Relaxed crystal structures

Pb2ScTaO6 (Fm-3m), relaxed in r2SCAN:
{"group": "Fm-3m", "cell": {"a": 8.132}, "sites": [["Pb", "8c", 0.25, 0.25, 0.25], ["Sc", "4a", 0, 0, 0], ["Ta", "4b", 0.5, 0.5, 0.5], ["O", "24e", 0.2563, 0, 0]]}

Pb2BiO2(AsO4) (Cmc21), relaxed in r2SCAN:
{"group": "Cmc2_1", "cell": {"a": 9.367, "b": 12.248, "c": 5.76}, "sites": [["Bi", "4a", 0, 0.0921, 0.25], ["Pb", "8b", 0.3019, 0.1026, 0.7477], ["As", "4a", 0, 0.2936, 0.714], ["O", "8b", 0.1476, 0.0123, 0.0032], ["O", "8b", 0.1474, 0.2405, 0.5799], ["O", "4a", 0, 0.4296, 0.6715], ["O", "4a", 0, 0.2587, 0.9969]]}

Pb2BiVO6 (Cmc21), relaxed in r2SCAN:
{"group": "Cmc2_1", "cell": {"a": 9.384, "b": 12.217, "c": 5.747}, "sites": [["Bi", "4a", 0, 0.0955, 0.25], ["Pb", "8b", 0.3006, 0.1014, 0.7444], ["V", "4a", 0, 0.2892, 0.7125], ["O", "8b", 0.1504, 0.0169, 0.01], ["O", "8b", 0.1477, 0.2357, 0.5718], ["O", "4a", 0, 0.4266, 0.6812], ["O", "4a", 0, 0.2514, 0.9986]]}

Pb2HgCrO6 (Cmc21), relaxed in r2SCAN:
{"group": "Cmc2_1", "cell": {"a": 9.516, "b": 12.049, "c": 5.89}, "sites": [["Hg", "4a", 0, 0.073, 0.25], ["Pb", "8b", 0.2979, 0.0952, 0.7411], ["Cr", "4a", 0, 0.2856, 0.766], ["O", "8b", 0.1671, 0.0011, -0.0096], ["O", "8b", 0.1416, 0.2434, 0.6293], ["O", "4a", 0, 0.422, 0.7812], ["O", "4a", 0, 0.235, 1.0245]]}

Pb2HgCrO6 (P21/m), relaxed in r2SCAN:
{"group": "P2_1/m", "cell": {"a": 4.258, "b": 11.772, "c": 6.495, "beta": 90.89}, "sites": [["Pb", "4f", 0.227, 0.0037, 0.2619], ["Hg", "2e", 0.2358, 0.25, 0.5811], ["Cr", "2e", 0.6521, 0.25, 0.0858], ["O", "2e", 0.2739, 0.25, 0.0922], ["O", "2e", 0.7452, 0.25, 0.8397], ["O", "4f", 0.2383, 0.0794, 0.5802], ["O", "4f", 0.2424, 0.631, 0.7932]]}

KPb2ReO6 (P21/m), relaxed in r2SCAN:
{"group": "P2_1/m", "cell": {"a": 5.536, "b": 5.701, "c": 13.086, "beta": 87.73}, "sites": [["Pb", "2e", 1.0102, 0.25, 0.4081], ["Pb", "2e", 0.5069, 0.75, 0.4092], ["K", "2e", 0.9343, 0.25, 0.9156], ["Re", "2e", 0.5087, 0.25, 0.143], ["O", "2e", 0.2053, 0.25, 0.1113], ["O", "4f", 0.6546, 0.0041, 0.0932], ["O", "2e", 0.522, 0.25, 0.2735], ["O", "4f", 0.2493, 0.0002, 0.5014]]}

CsPb2ReO6 (P21/m), relaxed in r2SCAN:
{"group": "P2_1/m", "cell": {"a": 5.662, "b": 5.718, "c": 14.348, "beta": 103.34}, "sites": [["Pb", "2e", 0.9486, 0.25, 0.415], ["Pb", "2e", 0.4542, 0.75, 0.4164], ["Cs", "2e", 1.0888, 0.25, 0.86], ["Re", "2e", 0.4112, 0.25, 0.1345], ["O", "2e", 0.7256, 0.25, 0.1654], ["O", "4f", 0.3083, 0.0039, 0.067], ["O", "2e", 0.3003, 0.25, 0.2367], ["O", "4f", 0.2496, 0.0003, 0.4982]]}

Pb2CuReO6 (P-1), relaxed in r2SCAN:
{"group": "P-1", "cell": {"a": 7.736, "b": 6.029, "c": 8.152, "alpha": 79.3, "beta": 90.4, "gamma": 109.64}, "sites": [["Pb", "2i", 0.1336, 0.0383, 0.1882], ["Pb", "2i", 0.6332, 0.0203, 0.1847], ["Cu", "1c", 0, 0.5, 0], ["Cu", "1e", 0.5, 0.5, 0], ["Re", "2i", 0.2634, 0.5556, 0.521], ["O", "2i", 0.9243, 0.1755, 0.0265], ["O", "2i", 0.418, 0.1772, 0.0314], ["O", "2i", -0.1195, 0.3117, 0.4087], ["O", "2i", 0.2779, 0.6154, 0.3035], ["O", "2i", 0.188, 0.2527, 0.6139], ["O", "2i", 0.4775, 0.6951, 0.5895]]}

AgPb2ReO6 (P-1), relaxed in r2SCAN:
{"group": "P-1", "cell": {"a": 7.614, "b": 6.51, "c": 7.747, "alpha": 79.27, "beta": 90.09, "gamma": 107.25}, "sites": [["Pb", "2i", 0.1298, 0.0257, 0.1961], ["Pb", "2i", 0.6299, 0.0125, 0.1945], ["Ag", "1c", 0, 0.5, 0], ["Ag", "1e", 0.5, 0.5, 0], ["Re", "2i", 0.2622, 0.5499, 0.5261], ["O", "2i", 0.9169, 0.1576, 0.0331], ["O", "2i", 0.4129, 0.161, 0.0335], ["O", "2i", 0.1147, 0.6764, 0.5996], ["O", "2i", 0.2742, 0.6057, 0.2977], ["O", "2i", 0.1915, 0.2731, 0.6244], ["O", "2i", 0.4761, 0.6751, 0.5965]]}

Pb2AuReO6 (P-1), relaxed in r2SCAN:
{"group": "P-1", "cell": {"a": 7.655, "b": 6.193, "c": 8.45, "alpha": 76.18, "beta": 87.38, "gamma": 104.1}, "sites": [["Pb", "2i", 0.115, 0.0211, 0.1893], ["Pb", "2i", 0.6186, -0.0056, 0.1839], ["Au", "1c", 0, 0.5, 0], ["Au", "1e", 0.5, 0.5, 0], ["Re", "2i", 0.2681, 0.6025, 0.5448], ["O", "2i", 0.902, 0.1587, 0.0237], ["O", "2i", 0.4057, 0.1594, 0.0348], ["O", "2i", 0.1421, 0.7662, 0.6112], ["O", "2i", 0.2598, 0.6467, 0.3347], ["O", "2i", 0.1828, 0.315, 0.6535], ["O", "2i", 0.4888, 0.7048, 0.582]]}

Pb2HgCrO6 (P-1), relaxed in r2SCAN:
{"group": "P-1", "cell": {"a": 7.651, "b": 6.374, "c": 7.508, "alpha": 74.38, "beta": 89.47, "gamma": 106.64}, "sites": [["Pb", "2i", 0.115, -0.0268, 0.2273], ["Pb", "2i", 0.6165, -0.0359, 0.2289], ["Hg", "1c", 0, 0.5, 0], ["Hg", "1e", 0.5, 0.5, 0], ["Cr", "2i", 0.2689, 0.5958, 0.5543], ["O", "2i", 0.9161, 0.1647, 0.0277], ["O", "2i", 0.4115, 0.1653, 0.0342], ["O", "2i", 0.1356, 0.7265, 0.6191], ["O", "2i", 0.2793, 0.6616, 0.3236], ["O", "2i", 0.195, 0.3176, 0.6647], ["O", "2i", 0.4732, 0.7086, 0.6092]]}
